Relaxed surfaces of AlSbGa3As3 (P3m1)

Miller indices refer to the conventional cell with roughly a = 4.1 Å, c = 13.4 Å. A slab's termination, or an adsorbate's site, needn't be the most stable one. Unless it was free, the lattice is the bulk crystal's, which may come from another functional.

A (10-10) slab (3 Al, 9 As, 9 Ga and 3 Sb atoms), relaxed in r2SCAN+rVV10 with the first 8 atoms held:
24
Lattice="4.0634 0 0 0 13.4377 0 0 0 22.4911" pbc="T T F"
Sb 0 2.653 10.659
Ga 0 6.918 10.659
As 0 9.38 10.659
Al 0 13.429 10.659
Ga 2.032 3.678 11.832
As 2.032 6.124 11.832
Ga 2.032 10.182 11.832
As 2.032 12.647 11.832
Sb 2.032 2.817 6.626
As 2.032 9.503 7.031
Al 2.032 0.456 7.684
Ga 2.032 7.258 7.748
Ga 0 3.483 8.147
As 0 6.023 8.323
Ga 0 10.116 8.299
As 0 12.661 8.298
Ga 2.032 6.838 14.203
As 2.032 9.348 14.16
Al 2.032 13.347 14.22
Sb 2.032 2.633 14.313
Ga 0 10.551 14.768
Ga 0 4.051 14.949
As 0 6.325 15.511
As 0 12.773 15.493

A (11-20) slab (6 Al, 18 As, 18 Ga and 6 Sb atoms), relaxed in r2SCAN+rVV10:
48
Lattice="7.0381 0 0 0 13.4377 0 0 0 24.4386" pbc="T T F"
Sb 2.143 2.651 6.562
As 4.755 6.131 7.033
As 4.788 12.647 7.049
As 2.257 9.407 7.055
Ga 4.274 3.809 7.441
Al 2.7 0.273 7.615
Ga 2.694 7.152 7.708
Ga 4.336 10.401 7.728
Ga 1.272 3.578 8.901
Sb 5.89 2.619 9.084
Ga 5.82 6.834 9.139
Ga 1.22 10.145 9.149
Al 5.839 13.376 9.135
As 1.141 6.031 9.196
As 5.912 9.316 9.231
As 1.165 12.628 9.194
Sb 2.35 2.618 11.095
Ga 4.74 3.608 11.223
As 4.689 6.058 11.201
Ga 2.338 6.845 11.229
As 2.36 9.321 11.191
Ga 4.71 10.127 11.247
As 4.703 12.605 11.201
Al 2.354 13.386 11.227
Ga 1.221 3.608 13.216
As 1.17 6.058 13.238
Ga 5.857 6.845 13.209
As 5.879 9.321 13.247
Ga 1.191 10.127 13.192
As 1.184 12.605 13.238
Al 5.873 13.386 13.212
Sb 5.869 2.618 13.343
As 4.66 6.031 15.242
As 2.393 9.316 15.207
As 4.684 12.628 15.245
Ga 2.301 6.834 15.3
Ga 4.739 10.145 15.29
Al 2.32 13.376 15.304
Sb 2.37 2.619 15.355
Ga 4.791 3.578 15.537
Ga 6.213 7.152 16.73
Ga 0.817 10.401 16.711
Al 6.219 0.273 16.824
Ga 0.755 3.809 16.998
As 1.236 6.131 17.406
As 5.776 9.407 17.384
As 1.269 12.647 17.39
Sb 5.662 2.651 17.877

A (11-21) slab (6 Al, 18 As, 18 Ga and 6 Sb atoms), relaxed in r2SCAN+rVV10 with the first 18 atoms held:
48
Lattice="7.0381 0 0 3.519 13.5904 0 0 0 26.1802" pbc="T T F"
Sb 5.865 1.712 11.005
Ga 1.173 2.725 11.158
As 8.211 5.144 11.523
Ga 5.865 5.929 11.642
As 5.865 8.364 12.01
Ga 8.211 9.156 12.13
As 8.211 11.593 12.499
Al 5.865 12.367 12.616
Sb 2.346 1.409 13.014
Ga 4.692 2.422 13.167
As 4.692 4.84 13.532
Ga 2.346 5.625 13.651
As 2.346 8.06 14.019
Ga 4.692 8.852 14.139
As 4.692 11.29 14.507
Al 9.384 12.063 14.624
Sb 5.865 1.105 15.022
Ga 1.173 2.118 15.176
As 8.147 5.688 7.453
Ga 7.206 3.485 7.937
As 5.742 9.1 7.907
Ga 6.174 6.779 8.242
As 8.32 12.269 8.385
Sb 2.37 2.117 8.735
Ga 7.844 9.945 8.705
Ga 4.912 3.053 8.938
Al 6.201 13.116 9.111
As 4.612 5.441 9.55
Ga 2.247 6.194 9.585
As 2.368 8.636 10.02
Ga 4.725 9.446 10.108
As 4.65 11.893 10.513
Al 9.342 12.671 10.585
As 8.179 4.528 15.499
Ga 5.815 5.281 15.706
As 5.934 7.74 15.954
Ga 8.272 8.565 16.182
As 8.241 11.035 16.543
Al 5.872 11.789 16.673
Ga 2.768 5.326 17.127
Sb 2.228 0.836 17.26
Ga 4.881 1.888 17.375
Ga 4.36 8.539 17.615
As 4.846 4.328 17.745
As 2.275 7.46 18.102
Al 9.97 11.896 18.085
As 4.889 10.626 18.606
Sb 6.821 0.788 18.967

A (10-16) slab (12 Al, 36 As, 36 Ga and 12 Sb atoms), relaxed in r2SCAN+rVV10 with the first 32 atoms held:
96
Lattice="8.1269 0 0 0 25.0277 0 0 0 24.3108" pbc="T T F"
Ga 0 22.578 10.919
Ga 4.063 22.578 10.919
As 2.032 1.842 11.109
As 6.095 1.842 11.109
Al 0 3.252 11.139
Al 4.063 3.252 11.139
Ga 2.032 10.179 11.1
Ga 6.095 10.179 11.1
As 0 14.461 11.274
As 4.063 14.461 11.274
Ga 2.032 15.877 11.314
Ga 6.095 15.877 11.314
Sb 2.032 7.65 11.496
Sb 6.095 7.65 11.496
As 0 20.168 11.503
As 4.063 20.168 11.503
Ga 2.032 19.609 12.808
Ga 6.095 19.609 12.808
Al 2.032 0.283 13.028
Al 6.095 0.283 13.028
Ga 0 7.21 12.99
Ga 4.063 7.21 12.99
As 0 23.901 12.999
As 4.063 23.901 12.999
As 2.032 11.492 13.164
As 6.095 11.492 13.164
Ga 0 12.908 13.204
Ga 4.063 12.908 13.204
Sb 0 4.681 13.385
Sb 4.063 4.681 13.385
As 2.032 17.199 13.392
As 6.095 17.199 13.392
As 2.04 7.646 7.178
As 6.089 7.634 7.191
Sb 2.083 13.53 7.334
Sb 6.048 13.524 7.331
As 0.012 20.148 7.321
As 4.05 20.169 7.299
As 0.018 0.781 7.546
As 4.043 0.786 7.55
Ga 1.236 15.902 7.725
Ga 6.895 15.896 7.721
Ga 4.853 2.997 7.8
Ga 7.335 2.991 7.797
Al 8.124 8.739 7.927
Al 4.068 8.757 7.961
Ga 6.1 21.273 8.017
Ga 2.026 21.311 8.055
Ga 6.094 0.438 8.936
Ga 2.03 0.589 8.945
Ga 0.002 13.345 8.977
Ga 4.066 13.439 9.008
As 4.068 4.817 9.235
As 8.125 4.81 9.23
Al 2.03 6.212 9.154
Al 6.1 6.237 9.209
As 6.098 17.444 9.418
As 2.026 17.45 9.424
Ga 4.065 18.851 9.382
Ga 8.122 18.861 9.445
Sb 0 10.782 9.613
Sb 4.064 10.815 9.61
As 6.096 23.088 9.648
As 2.031 23.153 9.64
Ga 4.064 16.876 14.746
Ga -0.001 16.752 14.791
As 2.033 20.967 14.799
As 6.096 21.064 14.874
Ga 6.096 4.238 14.978
Ga 2.031 4.346 14.965
As 4.063 8.571 14.979
Al 0.053 22.391 14.977
Al 4.013 22.392 14.981
As 8.126 8.73 15.07
Ga 2.123 10.053 15.172
Ga 6.002 10.054 15.17
As 4.064 14.439 15.173
Sb 2.032 1.727 15.308
Sb 6.094 1.554 15.437
As 0 14.213 15.352
Ga 2.164 13.282 16.124
Ga 5.963 13.283 16.125
Al 2.029 19.04 16.252
Al 6.099 19.085 16.262
Ga 0.093 0.44 16.377
Ga 3.969 0.439 16.376
Ga 4.068 6.647 16.441
Ga 8.122 6.725 16.426
As 4.072 17.941 16.958
As 8.119 17.925 16.956
As 2.012 5.532 17.116
As 6.115 5.507 17.098
As 2.798 11.266 17.266
As 5.329 11.265 17.265
Sb 0.576 23.243 17.524
Sb 3.487 23.245 17.527
